Relaxed structures from a DFT study of Nd in place of Li at the 180° domain wall on (11-20) in R3c LiNbO3

They can include metastable forms and reference structures, such as a clean host or a free molecule. Learned potentials proposed many of the starting structures, and made any amorphous part.

The defect with the wall at one place (Li43Nb44NdO132, charge +2), relaxed in r2SCAN+rVV10:
220
Lattice="9.2254 2.9541 0 -9.2254 5.9081 0 4.6119 1.4767 28.1051" pbc="T T T"
O -1.562 2.26 0.292
O 3.053 4.907 0.341
O -6.174 5.212 0.293
O -1.559 7.861 0.342
O 3.143 2.05 0.616
O -1.47 5.005 0.616
Nb 4.094 3.543 1.232
Nb -0.517 6.496 1.23
Nb -2.818 3.522 1.294
Li 0.175 3.578 1.311
Li 7.051 3.591 1.285
Nb -7.431 6.478 1.295
Li -4.437 6.53 1.314
Li 2.44 6.543 1.286
O 5.471 4.985 1.945
O 0.859 7.94 1.946
O 0.866 1.94 2.244
O 5.442 2.273 2.194
O -3.744 4.893 2.247
O 0.831 5.229 2.193
O -1.429 3.414 2.81
O -6.042 6.368 2.809
O 3.182 3.769 2.919
O -1.432 6.723 2.919
O 7.769 3.52 3.145
O 3.159 6.472 3.146
Nb -0.538 2.051 3.795
Li 2.482 2.096 3.786
Nb -5.153 5.006 3.799
Li -2.131 5.049 3.787
Nb 1.767 4.996 3.806
Li 4.759 4.996 3.8
Nb -2.844 7.946 3.804
Li 0.147 7.947 3.802
O 0.878 3.494 4.478
O -3.735 6.449 4.483
O 0.862 0.771 4.697
O -3.751 3.729 4.705
O 5.501 3.403 4.816
O 0.889 6.358 4.815
O 3.191 4.904 5.383
O -1.421 7.858 5.38
O -1.422 2.281 5.454
O -6.038 5.234 5.452
O 3.171 2.034 5.689
O -1.439 4.989 5.689
Nb 1.749 0.592 6.34
Nb -2.852 3.538 6.339
Li 0.143 3.54 6.331
Nb 4.08 3.547 6.314
Li 7.075 3.568 6.331
Li -4.465 6.493 6.344
Nb -0.537 6.504 6.32
Li 2.464 6.524 6.334
O 5.506 4.978 7.02
O 0.892 7.933 7.022
O 0.873 5.185 7.248
O 0.868 1.944 7.329
O 5.487 2.251 7.259
O -3.723 4.879 7.357
O -1.424 3.426 7.928
O -6.039 6.376 7.91
O 3.219 3.741 8.013
O -1.415 6.71 8
O 7.792 3.525 8.242
O 3.182 6.455 8.251
Li 2.477 2.089 8.839
Nb 6.397 2.048 8.869
Nb -0.546 2.084 8.885
Nb -5.162 5.035 8.872
Li -2.155 5.04 8.854
Nb 1.78 4.976 8.854
Li 4.773 5.013 8.863
Li 0.192 7.985 8.891
O 0.895 3.489 9.591
O -3.709 6.451 9.556
O 10.132 3.788 9.748
O 0.868 6.306 9.85
O 5.47 6.667 9.839
O 5.52 3.419 9.91
O -1.418 7.839 10.444
O 3.208 4.879 10.504
O 7.788 5.223 10.585
O 3.24 8.211 10.55
O 3.245 2.03 10.796
O -1.468 4.952 10.764
Nb -0.531 6.461 11.347
Nb 1.843 0.709 11.366
Nb 4.175 3.583 11.415
Li -4.37 6.518 11.42
Li 2.456 6.546 11.411
Nb 6.39 6.467 11.43
Li 0.177 3.54 11.479
Li 7.185 3.499 11.481
O 0.917 7.935 11.828
O 5.484 4.996 12.197
O 5.563 2.275 12.393
O 0.866 5.266 12.429
O 0.827 1.854 12.478
O -3.803 4.876 12.466
O -1.456 3.497 13.064
O 3.198 3.695 13.104
O -6.224 6.309 13.112
O -1.335 6.752 13.066
O 7.866 3.522 13.4
O 2.976 6.561 13.428
Li 2.509 2.052 14.047
Nb 1.902 4.881 14.009
Li -1.956 5.143 14.033
Nb 4.188 7.964 14.011
Nb 6.435 2.107 14.072
Li 4.841 5.009 14.12
Nb 8.635 5.138 14.095
Nd 0.702 7.966 14.055
O 0.86 3.45 14.673
O -3.762 6.493 14.678
O 5.438 3.391 15.04
O 5.22 6.724 15.067
O 9.896 3.942 15.201
O 0.772 6.037 15.189
O -1.392 7.763 15.548
O 3.159 4.812 15.579
O 2.884 8.195 15.605
O 7.559 5.232 15.66
O 3.015 2.114 15.983
O -1.714 5.082 15.995
Li 8.278 3.576 16.644
Li 3.542 6.54 16.589
Li 1.259 3.572 16.682
Nb 4.308 3.6 16.702
Nb 11.275 3.647 16.722
Li -3.37 6.498 16.68
Nb 6.562 6.579 16.716
Nb -0.356 6.482 16.789
O 5.262 5.088 17.34
O 0.665 8.003 17.258
O 5.258 2.217 17.607
O 9.892 4.869 17.617
O 5.204 7.811 17.554
O 0.583 5.113 17.704
O 2.937 3.73 18.172
O -1.712 6.656 18.203
O 7.537 6.335 18.293
O 2.938 9.309 18.347
O 7.559 3.612 18.518
O 2.914 6.573 18.518
Li 3.641 2.113 19.227
Nb 6.617 2.165 19.227
Li -0.969 5.03 19.247
Nb 2.026 5.086 19.22
Li 5.952 5.056 19.241
Li 1.329 7.998 19.219
Nb 8.962 5.055 19.267
Nb 4.332 8.006 19.269
O 0.633 3.602 19.909
O -3.978 6.554 19.871
O 5.222 3.365 20.084
O 0.62 6.331 20.097
O 9.834 3.688 20.201
O 5.228 6.65 20.189
O 2.944 4.858 20.829
O 7.52 5.179 20.76
O -1.673 7.815 20.821
O 2.921 8.125 20.767
O 2.926 2.128 21.078
O -1.69 5.088 21.083
Li 1.352 3.561 21.783
Nb 4.335 3.57 21.795
Li 8.267 3.567 21.763
Li -3.251 6.511 21.77
Nb -0.264 6.527 21.779
Li 3.653 6.518 21.767
Nb 6.659 6.54 21.774
Nb 2.044 9.492 21.771
O 5.246 5.079 22.415
O 0.633 8.037 22.422
O 5.233 7.79 22.648
O 5.234 2.215 22.714
O 9.85 4.838 22.652
O 0.619 5.171 22.72
O 2.921 3.713 23.278
O -1.694 6.671 23.279
O 7.562 6.344 23.402
O 2.948 9.298 23.401
O 7.545 3.623 23.619
O 2.934 6.574 23.619
Li 3.665 2.123 24.303
Li 5.941 5.016 24.321
Li -0.948 5.082 24.296
Nb 2.037 5.084 24.304
Nb 8.961 5.062 24.313
Nb -2.568 8.031 24.3
Li 1.326 7.974 24.321
Nb 4.347 8.018 24.312
O 0.657 3.593 24.956
O -3.957 6.55 24.954
O 5.243 3.342 25.18
O 0.633 6.296 25.181
O 9.854 3.699 25.292
O 5.242 6.655 25.29
O 2.986 4.839 25.904
O 7.557 5.173 25.853
O -1.626 7.794 25.906
O 2.945 8.128 25.853
O 12.181 5.081 26.154
O 7.569 8.036 26.151
Li 1.376 3.522 26.819
Li 8.249 3.537 26.791
Li -3.24 6.477 26.817
Li 3.638 6.491 26.79
Nb 6.631 6.549 26.81
Nb 2.017 9.503 26.813
Nb 4.332 3.568 26.876
Nb -0.284 6.522 26.88
O 5.285 5.062 27.483
O 0.673 8.014 27.485
O 5.378 2.205 27.758
O 9.991 4.85 27.806
O 0.765 5.158 27.758
O 5.378 7.805 27.805

The defect with the wall at one place (Li43Nb44NdO132, charge +2), relaxed in r2SCAN+rVV10:
220
Lattice="9.2254 2.9541 0 -9.2254 5.9081 0 4.6119 1.4767 28.1051" pbc="T T T"
O -1.563 2.259 0.294
O 3.057 4.904 0.34
O -6.175 5.212 0.295
O -1.554 7.859 0.341
O 3.145 2.05 0.617
O -1.468 5.005 0.617
Nb 4.092 3.539 1.243
Nb -0.515 6.492 1.238
Nb -2.817 3.521 1.299
Li 0.178 3.575 1.315
Li 7.055 3.589 1.291
Nb -7.43 6.475 1.297
Li -4.434 6.529 1.318
Li 2.445 6.541 1.291
O 5.472 4.983 1.946
O 0.859 7.939 1.948
O 0.87 1.94 2.246
O 5.447 2.273 2.193
O -3.741 4.893 2.247
O 0.834 5.228 2.192
O -1.426 3.409 2.809
O -6.039 6.364 2.809
O 3.183 3.763 2.92
O -1.431 6.719 2.92
O 7.773 3.514 3.146
O 3.163 6.465 3.147
Nb -0.533 2.045 3.797
Li 2.48 2.089 3.791
Nb -5.151 5.001 3.802
Li -2.131 5.043 3.791
Nb 1.765 4.998 3.814
Li 4.761 4.998 3.804
Nb -2.843 7.945 3.809
Li 0.15 7.948 3.807
O 0.879 3.493 4.479
O -3.735 6.447 4.483
O 0.867 0.768 4.695
O -3.746 3.726 4.703
O 5.5 3.401 4.816
O 0.887 6.356 4.816
O 3.189 4.9 5.384
O -1.423 7.853 5.383
O -1.42 2.274 5.452
O -6.034 5.225 5.45
O 3.175 2.031 5.689
O -1.436 4.985 5.688
Nb 1.75 0.589 6.346
Nb -2.847 3.532 6.34
Li 0.141 3.532 6.338
Nb 4.079 3.544 6.316
Li 7.08 3.564 6.34
Li -4.468 6.487 6.346
Nb -0.542 6.501 6.33
Li 2.463 6.522 6.34
O 5.507 4.972 7.019
O 0.893 7.924 7.021
O 0.875 1.936 7.323
O 5.483 2.244 7.263
O 0.871 5.181 7.252
O -3.717 4.876 7.351
O -1.421 3.417 7.92
O -6.032 6.364 7.905
O 3.221 3.737 8.017
O -1.413 6.702 8.008
O 7.79 3.507 8.245
O 3.181 6.443 8.253
Li 2.481 2.081 8.833
Nb -0.557 2.075 8.898
Nb -5.152 5.02 8.87
Li -2.151 5.022 8.862
Nb 1.779 4.966 8.855
Li 4.79 5.009 8.868
Nb -2.838 7.952 8.875
Li 0.192 7.977 8.882
O 0.901 3.476 9.585
O -3.706 6.441 9.561
O 10.138 3.766 9.734
O 5.481 6.656 9.826
O 5.511 3.405 9.92
O 0.863 6.291 9.863
O 3.198 4.874 10.52
O -1.427 7.833 10.467
O 3.246 8.196 10.542
O 7.801 5.206 10.572
O 3.25 2.026 10.791
O -1.445 4.939 10.768
Nb 1.848 0.704 11.346
Nb -0.533 6.461 11.347
Nb 4.164 3.587 11.429
Li -4.401 6.48 11.442
Li 2.471 6.549 11.416
Li 0.14 3.512 11.472
Li 7.18 3.527 11.486
Nb 6.362 6.496 11.454
O 0.932 7.919 11.841
O 5.499 4.968 12.191
O 5.553 2.248 12.403
O 0.865 1.855 12.456
O -3.758 4.871 12.456
O 0.882 5.256 12.461
O -1.426 3.452 13.032
O 3.21 3.659 13.132
O -6.153 6.282 13.073
O -1.319 6.717 13.095
O 7.896 3.488 13.418
O 3.033 6.524 13.41
Nb 1.89 4.848 14.008
Nb -2.799 7.953 14.044
Li 2.503 1.966 14.101
Li -2.108 5.031 14.051
Nb 8.64 5.113 14.094
Nb 4.115 7.944 14.077
Nd 0.687 7.955 14.062
Li 4.91 4.981 14.155
O 0.826 3.496 14.718
O -3.733 6.454 14.698
O 5.426 6.72 14.984
O 5.572 3.354 15.091
O 10.101 3.995 15.084
O 0.965 6.092 15.258
O 3.282 4.83 15.562
O -1.316 7.767 15.574
O 3.003 8.201 15.607
O 7.68 5.247 15.682
O 3.206 2.005 15.98
O -1.495 4.977 15.964
Li 2.555 6.483 16.548
Li 7.162 3.53 16.57
Li 0.129 3.579 16.629
Li -4.404 6.585 16.602
Nb 4.134 3.516 16.665
Nb -0.521 6.4 16.728
Nb 6.37 6.537 16.729
Nb 11.05 3.646 16.822
O 0.824 7.995 17.214
O 5.422 5.015 17.298
O 5.372 2.264 17.606
O 9.935 4.958 17.624
O 5.272 7.873 17.559
O 0.661 5.171 17.703
O 3.047 3.721 18.239
O 7.628 6.35 18.219
O -1.584 6.653 18.282
O 3.047 9.34 18.262
O 7.575 3.607 18.535
O 2.926 6.568 18.525
Nb 6.612 2.156 19.217
Nb 2.013 5.083 19.214
Li 3.676 2.101 19.261
Li -0.947 5.021 19.259
Li 5.914 5.024 19.259
Nb 8.896 5.088 19.3
Li 1.285 7.963 19.254
Nb 4.312 8.013 19.282
O 0.633 3.613 19.913
O -3.967 6.553 19.876
O 5.246 3.359 20.116
O 0.651 6.326 20.133
O 9.839 3.703 20.172
O 5.235 6.648 20.169
O 2.916 8.151 20.735
O 2.942 4.856 20.842
O 7.512 5.197 20.751
O -1.673 7.81 20.844
O 2.93 2.137 21.077
O -1.684 5.09 21.085
Li 1.349 3.592 21.786
Nb 4.331 3.589 21.802
Li 8.24 3.565 21.764
Nb 11.247 3.616 21.768
Li -3.256 6.546 21.773
Nb -0.275 6.548 21.787
Li 3.619 6.524 21.763
Nb 6.632 6.58 21.794
O 5.245 5.093 22.423
O 0.634 8.053 22.424
O 9.844 4.85 22.642
O 5.225 7.801 22.637
O 5.224 2.227 22.73
O 0.606 5.183 22.738
O 2.913 3.714 23.288
O -1.701 6.67 23.294
O 7.56 6.35 23.397
O 2.946 9.3 23.383
O 7.544 3.627 23.619
O 2.931 6.578 23.617
Li 3.667 2.128 24.298
Nb 6.652 2.13 24.303
Li 5.941 5.02 24.326
Li -0.941 5.088 24.297
Nb 2.032 5.088 24.303
Nb 8.956 5.064 24.322
Li 1.326 7.98 24.32
Nb 4.333 8.024 24.325
O 0.652 3.595 24.96
O -3.965 6.553 24.956
O 5.243 3.349 25.185
O 0.634 6.305 25.188
O 9.857 3.703 25.286
O 5.244 6.662 25.284
O 7.557 5.177 25.848
O 2.944 8.132 25.844
O 2.981 4.842 25.907
O -1.631 7.798 25.911
O 12.183 5.082 26.153
O 7.57 8.038 26.152
Li 1.376 3.529 26.82
Li 8.242 3.54 26.794
Nb 11.24 3.606 26.824
Li -3.238 6.483 26.819
Li 3.63 6.492 26.792
Nb 6.63 6.557 26.817
Nb 4.33 3.572 26.878
Nb -0.283 6.526 26.882
O 5.285 5.066 27.482
O 0.675 8.018 27.486
O 5.378 2.209 27.761
O 9.994 4.85 27.803
O 0.764 5.162 27.762
O 5.38 7.806 27.803
